Relaxed structures from a DFT study of interstitial H in amorphous In-Ga-Zn oxide (In:Ga:Zn = 2:1:3)

They can include metastable forms and reference structures, such as a clean host or a free molecule. Learned potentials proposed many of the starting structures, and made any amorphous part.

A periodic cell (Ga12HIn24O90Zn36, charge +1), relaxed in r2SCAN:
163
Lattice="12.759 0 0 0 12.759 0 0 0 12.759" pbc="T T T"
O 3.102 2.017 0.208
Zn 4.383 3.382 0.304
Zn 9.213 0.273 0.431
O 5.56 0.437 0.526
Zn 10.571 5.565 0.48
O 3.342 4.957 0.618
Zn 1.228 11.566 0.593
Zn 11.533 2.687 0.745
Ga 12.026 9.193 0.658
Ga 8.358 3.337 0.755
In 1.245 4.975 1.048
O 10.865 10.611 0.959
Zn 6.487 11.459 1.006
O 0.933 9.729 1.06
O 6.053 7.048 1.264
O 5.301 9.902 1.299
Zn 2.249 8.432 1.358
Zn 1.674 1.889 1.534
O 11.997 4.631 1.504
O 11.379 7.69 1.453
Zn 6.326 5.21 1.718
O 9.133 5.992 1.773
Zn 9.426 7.921 1.753
O 1.067 0.134 1.934
O 5.359 3.415 2.003
O 1.545 6.756 2.197
O 9.088 12.505 2.27
In 5.717 1.312 2.427
O 8.185 2.575 2.418
Zn 5.622 8.389 2.562
Zn 4.245 10.746 2.641
Ga 10.073 11.006 2.588
O 11.497 2.029 2.693
O 1.664 3.574 2.673
O 9.165 9.441 2.927
O 5.821 11.939 2.921
O 3.645 1.402 3.028
Zn 9.699 1.398 3.028
Zn 12.462 7.338 2.989
O 3.474 8.546 2.982
In 3.673 3.554 3.302
Zn 12.599 0.467 3.357
Ga 2.891 6.818 3.45
In 11.8 4.038 3.518
Ga 8.856 5.674 3.52
O 7.115 5.011 3.618
O 4.156 5.571 3.822
O 2.862 11.177 3.785
O 0.216 8.971 3.936
O 11.275 11.654 3.904
Ga 2.856 0.221 4.195
O 12.22 5.958 4.251
O 6.41 8.168 4.303
O 6.363 1.481 4.42
O 9.724 4.295 4.474
Zn 5.967 6.27 4.503
In 7.883 3.019 4.559
O 9.244 6.996 4.715
In 2.12 9.422 4.747
O 1.263 0.926 4.835
In 8.453 8.928 4.85
Ga 11.97 10.119 4.917
O 9.427 1.445 5.008
In 6.155 12.089 4.955
O 2.29 7.161 5.154
O 8.042 11.131 5.158
O 12.375 3.309 5.334
O 3.624 3.265 5.436
In 9.832 12.157 5.636
O 4.074 0.135 5.66
In 1.569 3.015 5.747
O 10.388 9.882 5.801
O 0.577 10.883 5.874
Zn 10.953 2.222 6.009
Zn 3.55 5.637 6.048
Zn 10.006 5.781 6.005
In 0.48 6.363 5.988
In 5.253 1.972 6.227
O 5.531 10.321 6.229
O 6.799 3.393 6.3
O 5.34 6.312 6.39
Zn 0.668 0.008 6.539
Zn 5.737 8.341 6.503
O 11.486 0.36 6.615
O 2.778 9.529 6.709
O 1.898 4.998 6.881
O 7.765 8.661 6.871
O 6.444 0.041 7.018
O 12.719 8.228 6.974
In 3.821 11.256 7.073
Zn 6.713 5.064 7.174
O 11.5 5.773 7.176
In 7.425 10.812 7.253
O 1.036 2.118 7.538
O 8.595 5.585 7.541
O 9.355 11.608 7.738
In 0.96 9.909 7.771
Zn 10.445 9.913 7.801
O 10.742 2.779 7.881
O 2.057 12.226 7.987
Ga 11.759 7.25 8.23
O 4.63 1.885 8.263
Zn 8.353 7.465 8.274
Zn 9.496 4.094 8.361
In 10.903 0.1 8.642
O 5.371 8.182 8.56
In 2.601 1.468 8.716
Ga 12.406 2.762 8.678
O 10.231 8.17 8.73
O 11.943 10.867 8.694
Zn 5.617 0.199 8.762
Zn 1.863 5.003 8.942
O 5.964 4.961 9.031
O 4.389 11.154 9.135
O 7.253 10.301 9.228
Ga 5.003 6.593 9.359
O 0.245 6.888 9.49
Zn 4.79 3.445 9.553
O 0.238 4.139 9.647
Ga 5.54 9.742 9.577
O 12.369 1.202 9.663
O 3.211 6.261 9.673
O 1.686 9.626 9.722
O 2.86 3.387 9.807
O 9.428 0.694 9.998
O 8.805 3.598 10.091
O 8.019 7.128 10.255
In 2.28 11.492 10.322
O 6.484 0.093 10.364
In 8.239 11.748 10.365
O 2.803 0.712 10.62
In 7.538 5.139 10.666
Zn 11.821 10.651 10.665
Zn 12.308 5.488 10.783
O 9.845 10.317 10.757
In 9.959 8.036 10.895
In 1.137 8.048 10.967
Ga 9.51 2.193 11.176
O 5.499 6.382 11.193
O 5.645 9.358 11.349
Zn 2.041 2.594 11.383
O 5.502 3.088 11.423
O 10.654 6.156 11.415
O 0.398 11.79 11.511
Zn 12.494 0.855 11.581
O 12.004 8.858 11.566
Zn 6.386 1.303 11.744
In 3.422 6.201 11.787
H 6.198 3.665 11.885
O 1.15 6.03 11.938
In 6.737 7.807 12.19
O 10.719 1.165 12.345
O 2.898 8.197 12.265
Zn 3.786 0.324 12.436
O 8.107 1.807 12.422
Zn 4.14 9.737 12.448
O 3.055 11.312 12.373
O 0.512 2.473 12.565
O 7.98 11.605 12.556
O 9.972 3.655 12.71
O 7.176 4.54 12.722
O 8.71 8.38 12.692
Zn 9.284 10.232 12.659

A periodic cell (Ga12HIn24O90Zn36, charge +1), relaxed in HSE06:
163
Lattice="12.759 0 0 0 12.759 0 0 0 12.759" pbc="T T T"
O 3.113 2.009 0.191
Zn 4.375 3.388 0.315
Zn 9.213 0.269 0.438
O 5.551 0.433 0.539
Zn 10.58 5.559 0.487
O 3.338 4.968 0.57
Zn 1.217 11.559 0.585
Zn 11.549 2.688 0.738
Ga 12.014 9.2 0.67
Ga 8.383 3.342 0.754
O 10.843 10.603 0.97
Zn 6.477 11.46 1.016
In 1.262 4.998 1.053
O 0.923 9.725 1.058
O 6.076 7.047 1.253
O 5.289 9.908 1.297
Zn 2.243 8.431 1.35
Zn 1.682 1.887 1.513
O 12.023 4.633 1.507
O 11.376 7.706 1.474
Zn 6.348 5.205 1.714
O 9.146 5.99 1.786
Zn 9.423 7.922 1.75
O 1.055 0.137 1.914
O 5.335 3.402 2.023
O 1.557 6.763 2.203
O 9.1 12.515 2.277
In 5.644 1.29 2.439
O 8.241 2.627 2.429
Zn 5.637 8.385 2.545
O 1.697 3.582 2.632
Ga 10.058 11.007 2.598
O 11.506 2.04 2.689
Zn 4.237 10.726 2.665
O 9.147 9.445 2.931
O 5.798 11.932 2.942
O 3.613 1.393 3.039
Zn 9.711 1.408 3.036
Zn 12.469 7.345 2.999
O 3.477 8.553 2.975
Zn 12.611 0.477 3.35
In 3.664 3.553 3.323
In 11.798 4.043 3.513
Ga 8.855 5.67 3.526
Ga 2.89 6.84 3.459
O 7.113 5.019 3.617
O 2.849 11.173 3.805
O 4.123 5.572 3.86
O 0.21 8.982 3.95
O 11.261 11.652 3.911
Ga 2.855 0.213 4.221
O 12.253 5.945 4.246
O 6.416 8.165 4.295
O 6.356 1.478 4.399
In 7.877 3.013 4.542
O 9.724 4.299 4.48
Zn 5.961 6.272 4.508
O 9.239 6.997 4.713
O 1.264 0.913 4.85
In 2.097 9.439 4.758
In 8.453 8.924 4.85
Ga 11.958 10.128 4.922
O 9.423 1.447 5.011
In 6.168 12.088 4.959
O 2.277 7.194 5.155
O 8.047 11.135 5.158
O 12.393 3.287 5.303
O 3.606 3.2 5.425
In 9.828 12.166 5.637
O 4.09 0.116 5.666
In 1.567 3.011 5.765
O 10.382 9.876 5.798
O 0.558 10.876 5.893
Zn 10.954 2.229 6.011
Zn 9.995 5.775 6.009
In 0.475 6.374 5.987
Zn 3.537 5.713 6.05
In 5.256 1.958 6.217
O 5.543 10.328 6.238
O 6.784 3.386 6.269
O 5.35 6.315 6.399
Zn 0.657 0.002 6.545
Zn 5.764 8.344 6.512
O 11.474 0.364 6.623
O 2.764 9.55 6.704
O 1.902 5.011 6.855
O 7.781 8.668 6.873
O 6.458 0.043 7.004
O 12.733 8.229 6.986
In 3.827 11.247 7.075
Zn 6.709 5.038 7.182
O 11.506 5.804 7.16
In 7.434 10.816 7.245
O 8.593 5.57 7.542
O 1.052 2.13 7.556
O 9.357 11.611 7.717
In 0.958 9.906 7.775
Zn 10.443 9.912 7.795
O 10.758 2.813 7.87
O 2.069 12.231 7.982
O 4.639 1.875 8.25
Ga 11.767 7.259 8.234
Zn 8.373 7.45 8.272
Zn 9.482 4.08 8.383
In 10.891 0.092 8.637
O 5.383 8.176 8.57
In 2.622 1.458 8.701
Ga 12.409 2.764 8.682
O 10.236 8.167 8.741
O 11.936 10.871 8.693
Zn 5.641 0.195 8.757
Zn 1.886 4.974 8.925
O 5.978 4.953 9.049
O 4.402 11.152 9.118
O 7.245 10.335 9.216
Ga 5.021 6.587 9.365
O 0.236 6.921 9.507
Zn 4.799 3.428 9.56
O 0.242 4.153 9.629
Ga 5.548 9.744 9.569
O 12.332 1.206 9.652
O 3.234 6.234 9.66
O 1.669 9.639 9.724
O 2.869 3.365 9.79
O 9.425 0.676 9.999
O 8.795 3.59 10.109
O 8.026 7.102 10.264
In 2.249 11.499 10.324
O 6.496 0.109 10.366
In 8.231 11.747 10.381
O 2.785 0.702 10.598
In 7.539 5.13 10.681
Zn 11.806 10.641 10.66
Zn 12.33 5.502 10.783
O 9.826 10.305 10.756
In 9.957 8.022 10.901
In 1.117 8.071 10.98
Ga 9.505 2.176 11.179
O 5.495 6.389 11.197
O 5.654 9.35 11.338
Zn 2.046 2.577 11.372
O 5.503 3.078 11.434
O 10.671 6.165 11.425
O 0.384 11.788 11.504
Zn 12.477 0.853 11.568
O 11.993 8.863 11.582
Zn 6.398 1.298 11.765
In 3.41 6.221 11.763
H 6.195 3.649 11.886
O 1.153 6.058 11.949
In 6.736 7.802 12.181
O 10.708 1.164 12.338
O 2.891 8.206 12.251
O 3.049 11.309 12.348
Zn 3.784 0.315 12.418
O 8.115 1.809 12.436
Zn 4.148 9.742 12.432
O 0.513 2.453 12.543
O 7.978 11.602 12.564
O 9.988 3.652 12.705
O 7.186 4.529 12.722
O 8.702 8.37 12.684
Zn 9.274 10.22 12.653

A periodic cell (Ga12HIn24O90Zn36, charge -1), relaxed in r2SCAN:
163
Lattice="12.759 0 0 0 12.759 0 0 0 12.759" pbc="T T T"
O 3.275 2.098 0.135
Zn 4.627 3.465 0.127
O 7.478 4.812 0.225
Zn 9.203 0.315 0.448
O 5.66 0.507 0.485
Zn 10.728 5.475 0.507
O 3.431 4.944 0.566
Zn 1.23 11.558 0.598
Zn 11.651 2.601 0.713
Ga 11.988 9.143 0.672
Ga 8.609 3.521 0.955
O 10.856 10.577 0.971
Zn 6.521 11.519 0.992
In 1.387 4.938 1.078
O 0.889 9.716 1.079
O 5.874 7.077 1.201
O 5.33 9.964 1.315
O 12.196 4.522 1.423
Zn 2.265 8.467 1.354
Zn 1.877 1.85 1.496
O 11.283 7.642 1.486
Zn 6.283 5.259 1.73
Zn 9.373 7.976 1.82
O 1.121 0.145 1.934
O 5.391 3.45 1.955
O 9.7 4.821 2.115
O 1.566 6.773 2.174
H 8.261 6.95 2.34
O 9.045 12.478 2.266
In 5.91 1.389 2.385
O 8.059 2.476 2.471
Zn 5.633 8.413 2.546
Zn 4.301 10.834 2.648
Ga 10.095 11.04 2.599
O 11.392 2.005 2.652
O 1.801 3.514 2.66
O 5.894 11.992 2.917
O 3.737 1.369 2.971
Zn 12.48 7.338 2.972
O 3.472 8.569 2.98
O 9.24 9.493 3.03
Zn 9.614 1.362 3.069
Zn 12.602 0.565 3.306
In 3.769 3.531 3.277
In 11.474 4.098 3.411
Ga 2.896 6.843 3.445
Ga 8.826 5.748 3.481
O 7.09 5.039 3.621
O 4.145 5.586 3.835
O 2.876 11.19 3.76
O 0.187 8.979 3.935
O 11.284 11.692 3.914
Ga 2.875 0.246 4.142
O 12.217 5.924 4.176
O 6.405 8.206 4.302
O 6.32 1.506 4.466
Zn 5.96 6.308 4.5
In 7.838 3.054 4.609
O 9.58 4.299 4.731
In 2.11 9.449 4.728
O 1.271 0.94 4.782
O 9.279 6.989 4.771
In 8.464 8.91 4.897
Ga 11.946 10.139 4.914
O 9.368 1.413 5.041
In 6.158 12.126 4.967
O 2.244 7.198 5.128
O 12.281 3.274 5.151
O 8.024 11.134 5.208
O 3.569 3.272 5.407
O 4.058 0.131 5.639
In 1.477 3.058 5.603
In 9.823 12.159 5.672
In 0.415 6.392 5.933
O 10.389 9.92 5.85
O 0.565 10.906 5.853
Zn 10.871 2.293 5.996
Zn 3.516 5.621 6.007
Zn 9.889 5.73 6.107
In 5.172 1.987 6.231
O 5.51 10.323 6.237
O 6.702 3.411 6.326
O 5.291 6.353 6.367
Zn 0.636 0.045 6.48
Zn 5.717 8.354 6.508
O 11.46 0.401 6.634
O 2.76 9.563 6.696
O 1.843 5.02 6.82
O 7.751 8.649 6.929
O 12.695 8.257 6.978
O 6.387 0.016 7.066
In 3.818 11.283 7.081
Zn 6.651 5.087 7.184
O 11.487 5.806 7.15
In 7.395 10.812 7.28
O 0.979 2.172 7.439
O 8.522 5.582 7.603
In 0.942 9.947 7.76
O 9.328 11.62 7.789
O 10.68 2.844 7.875
Zn 10.395 9.907 7.864
O 2.023 12.231 7.949
O 4.528 1.836 8.239
Ga 11.731 7.264 8.224
Zn 8.258 7.419 8.388
Zn 9.357 4.069 8.472
Ga 12.364 2.796 8.621
O 5.365 8.181 8.576
In 10.904 0.111 8.661
In 2.478 1.472 8.688
O 11.923 10.87 8.705
Zn 5.582 0.231 8.823
O 10.184 8.144 8.765
Zn 1.831 5.026 8.893
O 5.808 4.957 8.953
O 4.365 11.141 9.166
Ga 4.935 6.577 9.327
O 7.213 10.353 9.266
Zn 4.722 3.379 9.531
O 0.209 6.912 9.493
O 12.426 1.22 9.606
O 0.193 4.177 9.585
Ga 5.524 9.729 9.609
O 2.783 3.389 9.747
O 3.131 6.321 9.658
O 1.681 9.635 9.707
O 9.456 0.743 10.026
O 8.672 3.562 10.152
In 2.317 11.477 10.347
O 6.494 0.204 10.408
O 7.975 6.977 10.359
In 8.233 11.812 10.369
O 2.826 0.703 10.582
O 9.827 10.315 10.735
Zn 11.8 10.631 10.681
Zn 12.346 5.486 10.798
In 7.171 4.844 10.871
In 9.909 7.955 10.927
In 1.127 8.058 10.954
O 5.66 3.261 11.245
O 5.437 6.343 11.169
Ga 9.532 2.24 11.259
Zn 2.114 2.583 11.375
O 5.654 9.298 11.367
Zn 12.515 0.816 11.53
O 10.745 6.174 11.512
O 0.422 11.746 11.499
O 11.986 8.842 11.584
Zn 6.485 1.535 11.728
In 3.399 6.247 11.785
O 1.182 6.052 11.95
In 6.772 7.706 12.156
O 2.889 8.254 12.257
Zn 3.896 0.359 12.395
O 10.768 1.057 12.355
O 3.1 11.35 12.399
O 0.615 2.325 12.54
Zn 4.183 9.753 12.478
O 8.005 11.625 12.536
O 8.171 1.921 12.561
O 10.141 3.569 12.578
Zn 9.291 10.242 12.631
O 8.719 8.384 12.726

A periodic cell (Ga12HIn24O90Zn36, charge -1), relaxed in HSE06:
163
Lattice="12.759 0 0 0 12.759 0 0 0 12.759" pbc="T T T"
O 3.278 2.078 0.117
Zn 4.609 3.463 0.137
O 7.48 4.793 0.229
Zn 9.199 0.308 0.45
O 5.66 0.517 0.508
O 3.412 4.949 0.515
Zn 10.729 5.454 0.5
Zn 1.223 11.553 0.589
Zn 11.655 2.598 0.708
Ga 11.979 9.15 0.68
Ga 8.613 3.513 0.965
O 10.837 10.569 0.983
Zn 6.519 11.531 1.013
In 1.391 4.96 1.073
O 0.881 9.714 1.08
O 5.902 7.081 1.193
Zn 2.255 8.463 1.347
O 5.317 9.978 1.322
O 12.21 4.524 1.423
Zn 1.87 1.854 1.468
O 11.284 7.66 1.505
Zn 6.298 5.256 1.732
Zn 9.372 7.987 1.823
O 1.111 0.152 1.915
O 5.365 3.453 1.971
O 9.709 4.819 2.124
O 1.573 6.775 2.178
H 8.26 6.935 2.33
O 9.053 12.484 2.269
In 5.879 1.393 2.403
O 8.057 2.483 2.48
Zn 5.648 8.418 2.531
O 1.821 3.521 2.61
Ga 10.082 11.039 2.608
O 11.39 2.014 2.65
Zn 4.3 10.838 2.672
O 5.884 11.999 2.942
O 3.736 1.368 2.991
Zn 12.482 7.341 2.983
O 3.464 8.578 2.979
O 9.213 9.502 3.033
Zn 9.613 1.366 3.079
Zn 12.616 0.581 3.3
In 3.751 3.529 3.29
In 11.483 4.102 3.406
Ga 8.828 5.741 3.484
Ga 2.894 6.861 3.451
O 7.093 5.044 3.624
O 2.869 11.197 3.782
O 4.119 5.587 3.855
O 0.187 8.986 3.949
O 11.268 11.686 3.922
Ga 2.888 0.251 4.169
O 12.235 5.916 4.179
O 6.412 8.203 4.295
O 6.324 1.504 4.467
Zn 5.957 6.31 4.502
In 7.838 3.053 4.606
O 9.579 4.291 4.729
In 2.096 9.464 4.73
O 1.279 0.937 4.794
O 9.277 6.989 4.765
In 8.464 8.906 4.897
Ga 11.939 10.147 4.917
O 9.368 1.411 5.046
In 6.176 12.132 4.979
O 12.297 3.258 5.128
O 2.234 7.216 5.127
O 8.03 11.136 5.212
O 3.547 3.226 5.395
In 1.473 3.052 5.632
O 4.076 0.122 5.653
In 9.822 12.162 5.674
O 10.386 9.911 5.845
In 0.413 6.4 5.934
O 0.549 10.901 5.867
Zn 10.873 2.3 5.997
Zn 3.504 5.679 6
Zn 9.886 5.728 6.104
In 5.173 1.985 6.22
O 5.52 10.329 6.246
O 6.689 3.41 6.303
O 5.297 6.355 6.372
Zn 0.627 0.039 6.484
Zn 5.739 8.357 6.518
O 11.45 0.403 6.643
O 2.748 9.58 6.685
O 1.844 5.027 6.799
O 7.764 8.656 6.93
O 12.71 8.257 6.989
O 6.413 0.014 7.06
O 11.492 5.835 7.137
In 3.824 11.272 7.08
Zn 6.647 5.069 7.191
In 7.404 10.814 7.274
O 0.991 2.176 7.461
O 8.522 5.572 7.602
In 0.941 9.946 7.76
O 9.334 11.618 7.768
O 10.694 2.876 7.866
Zn 10.399 9.906 7.856
O 2.036 12.236 7.936
O 4.546 1.832 8.225
Ga 11.739 7.272 8.226
Zn 8.28 7.406 8.388
Zn 9.352 4.062 8.492
Ga 12.364 2.793 8.63
O 5.376 8.176 8.587
In 10.885 0.101 8.656
In 2.511 1.46 8.666
O 11.92 10.872 8.702
Zn 5.609 0.228 8.814
O 10.191 8.14 8.778
Zn 1.853 4.995 8.879
O 5.823 4.954 8.966
O 4.368 11.134 9.151
Ga 4.953 6.571 9.334
O 7.205 10.384 9.257
Zn 4.733 3.371 9.537
O 0.202 6.943 9.506
O 12.38 1.22 9.6
O 0.196 4.187 9.568
O 3.153 6.296 9.646
Ga 5.53 9.732 9.603
O 2.792 3.364 9.729
O 1.667 9.646 9.707
O 9.442 0.727 10.024
O 8.666 3.557 10.17
In 2.302 11.478 10.347
O 6.489 0.206 10.418
O 7.978 6.963 10.37
In 8.22 11.812 10.389
O 2.815 0.691 10.555
O 9.813 10.312 10.733
Zn 11.791 10.621 10.673
Zn 12.367 5.502 10.792
In 7.167 4.832 10.887
In 9.906 7.939 10.933
In 1.112 8.08 10.964
O 5.436 6.344 11.173
Ga 9.525 2.227 11.267
O 5.66 3.261 11.255
Zn 2.117 2.553 11.359
O 5.663 9.289 11.357
Zn 12.499 0.81 11.52
O 10.756 6.175 11.513
O 0.416 11.743 11.492
O 11.979 8.846 11.596
Zn 6.49 1.536 11.74
In 3.391 6.264 11.762
O 1.184 6.083 11.952
In 6.776 7.702 12.143
O 2.884 8.26 12.247
O 10.755 1.057 12.345
Zn 3.908 0.345 12.388
O 3.101 11.345 12.375
O 0.608 2.317 12.517
Zn 4.195 9.753 12.469
O 8.002 11.616 12.545
O 8.175 1.916 12.57
O 10.136 3.558 12.588
Zn 9.286 10.231 12.623
O 8.717 8.373 12.717

A periodic cell (Ga12HIn24O90Zn36, charge -1), relaxed in r2SCAN:
163
Lattice="12.759 0 0 0 12.759 0 0 0 12.759" pbc="T T T"
O 3.287 2.07 0.029
O 10.026 3.618 0.037
Zn 4.618 3.467 0.118
O 7.278 4.674 0.181
Zn 9.202 0.285 0.454
O 5.613 0.459 0.462
Zn 1.236 11.536 0.512
O 3.432 4.944 0.588
Zn 10.601 5.528 0.578
Ga 12.028 9.174 0.618
Zn 11.619 2.674 0.805
Ga 8.376 3.365 0.819
O 10.863 10.59 0.932
In 1.299 4.924 1.045
O 0.926 9.724 1.041
Zn 6.454 11.47 0.957
O 6.013 7.089 1.247
O 5.225 9.952 1.297
Zn 1.89 1.736 1.373
O 11.382 7.694 1.43
Zn 2.188 8.39 1.403
O 12.05 4.62 1.603
O 1.051 0.098 1.845
Zn 6.248 5.236 1.777
Zn 9.433 7.922 1.766
O 9.212 6.016 1.883
O 5.353 3.374 1.967
O 1.813 3.393 2.346
O 1.477 6.708 2.252
O 9.142 12.512 2.287
In 5.715 1.312 2.387
O 8.207 2.544 2.456
Zn 5.535 8.407 2.543
Zn 4.217 10.836 2.629
Ga 10.097 10.993 2.572
O 11.535 2.071 2.764
O 5.846 11.944 2.904
O 3.636 1.323 2.952
Zn 12.375 7.287 3.009
O 3.416 8.505 2.994
O 9.2 9.428 2.96
Zn 9.737 1.416 3.063
Zn 12.656 0.518 3.301
In 3.654 3.546 3.253
Ga 2.856 6.739 3.48
O 7.085 4.99 3.636
O 4.219 5.577 3.641
Ga 8.843 5.644 3.59
In 11.883 4.095 3.662
O 2.828 11.195 3.783
O 0.218 8.937 3.915
O 11.291 11.626 3.897
Ga 2.851 0.252 4.207
O 6.346 8.216 4.29
O 6.337 1.464 4.412
O 11.664 6.147 4.354
O 9.679 4.236 4.532
O 1.014 4.596 4.548
Zn 5.931 6.293 4.466
In 7.846 3.003 4.565
In 2.126 9.408 4.71
O 1.248 0.981 4.818
O 8.96 6.937 4.865
In 8.399 8.923 4.865
Ga 11.957 10.077 4.888
O 9.357 1.371 5.029
In 6.15 12.095 4.95
O 2.3 7.187 5.182
O 8.015 11.107 5.173
H 12.037 2.984 5.332
O 3.69 3.147 5.361
O 4.079 0.101 5.642
In 9.831 12.101 5.624
In 1.662 3.17 5.805
In 0.451 6.248 5.843
O 10.38 9.844 5.793
O 0.546 10.859 5.859
Zn 10.824 2.202 6.032
Zn 10.038 5.802 5.994
In 5.247 1.964 6.226
O 5.514 10.334 6.245
O 6.807 3.365 6.34
Zn 3.487 5.964 6.323
O 5.332 6.383 6.36
Zn 0.618 0.007 6.465
Zn 5.754 8.37 6.499
O 11.444 0.35 6.625
O 2.759 9.532 6.688
O 12.715 8.139 6.944
O 7.762 8.675 6.943
O 6.42 0.037 7.048
O 1.977 5.108 7.077
Zn 6.684 5.071 7.147
In 3.789 11.263 7.067
O 11.54 5.649 7.17
In 7.396 10.82 7.283
O 0.929 2.211 7.458
O 8.568 5.564 7.535
In 0.916 9.844 7.725
O 9.346 11.556 7.734
Zn 10.394 9.821 7.804
O 10.641 2.793 7.885
O 2.008 12.256 7.918
O 4.527 1.831 8.222
Ga 11.781 7.146 8.198
Zn 8.296 7.376 8.334
Zn 9.367 4.087 8.445
In 10.879 0.032 8.65
O 5.326 8.191 8.564
In 2.474 1.489 8.667
Ga 12.307 2.775 8.668
O 10.237 8.062 8.73
O 11.911 10.8 8.662
Zn 5.567 0.211 8.794
O 5.798 4.978 8.919
Zn 1.768 5.079 9.036
O 4.336 11.142 9.141
O 7.183 10.352 9.265
Ga 4.939 6.598 9.358
Zn 4.696 3.397 9.49
O 0.242 6.808 9.498
O 12.373 1.169 9.59
Ga 5.492 9.732 9.601
O 2.769 3.404 9.738
O 0.157 4.087 9.707
O 3.133 6.386 9.738
O 1.668 9.595 9.674
O 9.43 0.674 10.025
O 8.747 3.577 10.176
O 7.972 6.948 10.315
In 2.245 11.475 10.268
O 6.429 0.138 10.41
In 8.189 11.775 10.406
O 2.743 0.697 10.543
Zn 11.78 10.59 10.632
O 9.802 10.274 10.714
In 7.154 4.833 10.823
Zn 12.287 5.441 10.852
In 9.909 7.921 10.894
In 1.146 8.009 10.931
Ga 9.52 2.198 11.23
O 5.635 3.24 11.187
O 5.46 6.333 11.18
Zn 2.055 2.619 11.351
O 5.619 9.278 11.358
O 0.365 11.751 11.448
Zn 12.486 0.836 11.533
O 10.698 6.139 11.526
O 12.005 8.821 11.531
Zn 6.385 1.507 11.685
In 3.422 6.233 11.828
O 1.154 5.996 11.96
In 6.778 7.706 12.148
Zn 3.882 0.331 12.273
O 2.846 8.209 12.298
O 3.07 11.333 12.297
O 10.733 1.146 12.356
Zn 4.112 9.722 12.445
O 8.116 1.825 12.469
O 0.537 2.387 12.512
Zn 9.294 10.202 12.621
O 7.998 11.587 12.573
O 8.717 8.359 12.698

A periodic cell (Ga12HIn24O90Zn36, charge -1), relaxed in HSE06:
163
Lattice="12.759 0 0 0 12.759 0 0 0 12.759" pbc="T T T"
O 3.289 2.054 0.018
O 10.038 3.616 0.031
Zn 4.6 3.467 0.133
O 7.289 4.656 0.184
Zn 9.203 0.279 0.458
O 5.605 0.463 0.478
O 3.426 4.961 0.55
Zn 1.229 11.535 0.503
Zn 10.604 5.522 0.582
Ga 12.018 9.186 0.629
Zn 11.629 2.679 0.794
Ga 8.401 3.363 0.821
O 10.843 10.586 0.943
In 1.312 4.953 1.043
O 0.917 9.725 1.038
Zn 6.446 11.478 0.972
O 6.04 7.09 1.235
O 5.215 9.958 1.299
Zn 1.882 1.754 1.36
O 11.378 7.714 1.446
Zn 2.184 8.395 1.395
O 12.073 4.623 1.599
O 1.048 0.108 1.827
Zn 6.279 5.232 1.775
Zn 9.428 7.922 1.763
O 9.222 6.014 1.896
O 5.332 3.365 1.987
O 1.838 3.421 2.321
O 1.486 6.718 2.251
O 9.154 12.522 2.29
In 5.645 1.298 2.4
O 8.261 2.589 2.471
Zn 5.556 8.405 2.527
Ga 10.08 10.992 2.582
Zn 4.209 10.819 2.653
O 11.548 2.082 2.761
O 5.821 11.942 2.926
O 3.605 1.324 2.971
Zn 12.378 7.297 3.014
O 3.412 8.517 2.995
O 9.176 9.433 2.96
Zn 9.75 1.421 3.078
Zn 12.677 0.534 3.296
In 3.643 3.553 3.271
Ga 2.853 6.761 3.482
O 7.088 5.004 3.636
Ga 8.849 5.642 3.599
In 11.904 4.093 3.651
O 4.191 5.58 3.675
O 2.815 11.193 3.802
O 0.209 8.952 3.924
O 11.269 11.618 3.909
Ga 2.849 0.245 4.232
O 11.688 6.128 4.343
O 6.356 8.214 4.282
O 6.333 1.462 4.394
Zn 5.924 6.295 4.471
In 7.841 3.002 4.551
O 9.668 4.24 4.554
O 1.016 4.572 4.559
In 2.102 9.417 4.714
O 1.246 0.968 4.83
O 8.984 6.947 4.856
In 8.402 8.919 4.865
Ga 11.944 10.084 4.897
O 9.349 1.367 5.034
In 6.162 12.097 4.957
O 2.274 7.198 5.175
O 8.018 11.107 5.174
H 12.04 2.975 5.31
O 3.677 3.11 5.357
O 4.09 0.087 5.649
In 9.826 12.104 5.627
In 1.666 3.175 5.824
In 0.444 6.234 5.841
O 10.372 9.84 5.794
O 0.526 10.855 5.877
Zn 10.812 2.206 6.037
Zn 10.028 5.781 6
In 5.25 1.953 6.214
O 6.79 3.36 6.309
Zn 3.477 5.994 6.302
O 5.521 10.338 6.252
O 5.333 6.382 6.368
Zn 0.606 0.002 6.474
Zn 5.774 8.368 6.508
O 11.43 0.351 6.635
O 2.744 9.546 6.677
O 7.773 8.68 6.944
O 6.436 0.037 7.035
O 12.725 8.143 6.95
O 1.98 5.112 7.063
In 3.792 11.251 7.065
Zn 6.679 5.05 7.153
O 11.548 5.676 7.161
In 7.403 10.82 7.274
O 0.949 2.211 7.469
O 8.564 5.551 7.541
In 0.912 9.84 7.726
O 9.344 11.557 7.717
Zn 10.394 9.822 7.802
O 10.656 2.825 7.879
O 2.022 12.258 7.912
O 4.543 1.824 8.209
Ga 11.793 7.157 8.2
Zn 8.317 7.365 8.335
Zn 9.36 4.077 8.467
In 10.863 0.025 8.646
In 2.503 1.476 8.649
O 5.338 8.183 8.574
Ga 12.316 2.772 8.666
O 10.244 8.058 8.743
O 11.904 10.805 8.662
Zn 5.59 0.204 8.786
O 5.816 4.969 8.934
Zn 1.789 5.058 9.023
O 4.342 11.135 9.124
O 7.173 10.386 9.254
Ga 4.961 6.589 9.362
Zn 4.706 3.384 9.497
O 0.243 6.836 9.507
O 12.334 1.171 9.582
Ga 5.499 9.733 9.592
O 2.777 3.377 9.721
O 0.16 4.099 9.685
O 3.16 6.358 9.725
O 1.65 9.606 9.674
O 9.419 0.659 10.022
O 8.732 3.566 10.192
O 7.977 6.934 10.327
In 2.227 11.477 10.264
O 6.432 0.149 10.414
In 8.178 11.774 10.42
O 2.734 0.685 10.521
Zn 11.771 10.582 10.627
O 9.788 10.27 10.713
In 7.146 4.82 10.84
Zn 12.308 5.454 10.845
In 9.905 7.907 10.9
In 1.127 8.029 10.942
Ga 9.511 2.183 11.231
O 5.633 3.238 11.201
O 5.463 6.333 11.184
Zn 2.062 2.595 11.338
O 5.627 9.269 11.346
O 0.358 11.752 11.439
Zn 12.47 0.836 11.521
O 10.716 6.148 11.531
O 11.999 8.828 11.546
Zn 6.395 1.507 11.7
In 3.416 6.251 11.806
O 1.16 6.019 11.963
In 6.782 7.703 12.135
Zn 3.883 0.32 12.259
O 10.722 1.146 12.345
O 2.841 8.216 12.284
O 3.067 11.327 12.273
Zn 4.123 9.723 12.432
O 8.122 1.825 12.483
O 0.536 2.377 12.493
Zn 9.287 10.194 12.614
O 7.993 11.582 12.578
O 8.713 8.351 12.688
